Relaxed crystal structures

VFe (P4/nmm), relaxed in r2SCAN:
{"group": "P4/nmm", "origin": 2, "cell": {"a": 2.947, "c": 5.773}, "sites": [["Fe", "2c", 0.25, 0.25, 0.1277], ["V", "2c", 0.25, 0.25, 0.6359]]}

VFe (P4mm), relaxed in r2SCAN:
{"group": "P4mm", "cell": {"a": 2.942, "c": 14.618}, "sites": [["Fe", "1a", 0, 0, 0], ["V", "1b", 0.5, 0.5, 0.0958], ["Fe", "1a", 0, 0, 0.1986], ["V", "1b", 0.5, 0.5, 0.2956], ["V", "1a", 0, 0, 0.4019], ["Fe", "1b", 0.5, 0.5, 0.499], ["V", "1a", 0, 0, 0.6035], ["Fe", "1b", 0.5, 0.5, 0.7036], ["V", "1a", 0, 0, 0.8065], ["Fe", "1b", 0.5, 0.5, 0.9019]]}

TiFe (P4mm), relaxed in r2SCAN:
{"group": "P4mm", "cell": {"a": 2.957, "c": 15.128}, "sites": [["Fe", "1a", 0, 0, 0], ["Ti", "1b", 0.5, 0.5, 0.1034], ["Fe", "1a", 0, 0, 0.2014], ["Ti", "1b", 0.5, 0.5, 0.2972], ["Ti", "1a", 0, 0, 0.4221], ["Fe", "1b", 0.5, 0.5, 0.5181], ["Ti", "1a", 0, 0, 0.6154], ["Fe", "1b", 0.5, 0.5, 0.7121], ["Ti", "1a", 0, 0, 0.8096], ["Fe", "1b", 0.5, 0.5, 0.9123]]}

TiFe (Cmmm), relaxed in r2SCAN:
{"group": "Cmmm", "cell": {"a": 2.997, "b": 21.302, "c": 4.172}, "sites": [["Fe", "2a", 0, 0, 0], ["Ti", "2c", 0.5, 0, 0.5], ["Fe", "4j", 0, 0.0987, 0.5], ["Ti", "4i", 0, 0.4021, 0], ["Fe", "4i", 0, 0.2025, 0], ["Ti", "4j", 0, 0.3059, 0.5]]}

TiFe (Cmmm), relaxed in PBE:
{"group": "Cmmm", "cell": {"a": 2.971, "b": 21.335, "c": 4.127}, "sites": [["Fe", "2a", 0, 0, 0], ["Ti", "2c", 0.5, 0, 0.5], ["Fe", "4j", 0, 0.0988, 0.5], ["Ti", "4i", 0, 0.4013, 0], ["Fe", "4i", 0, 0.2008, 0], ["Ti", "4j", 0, 0.3043, 0.5]]}
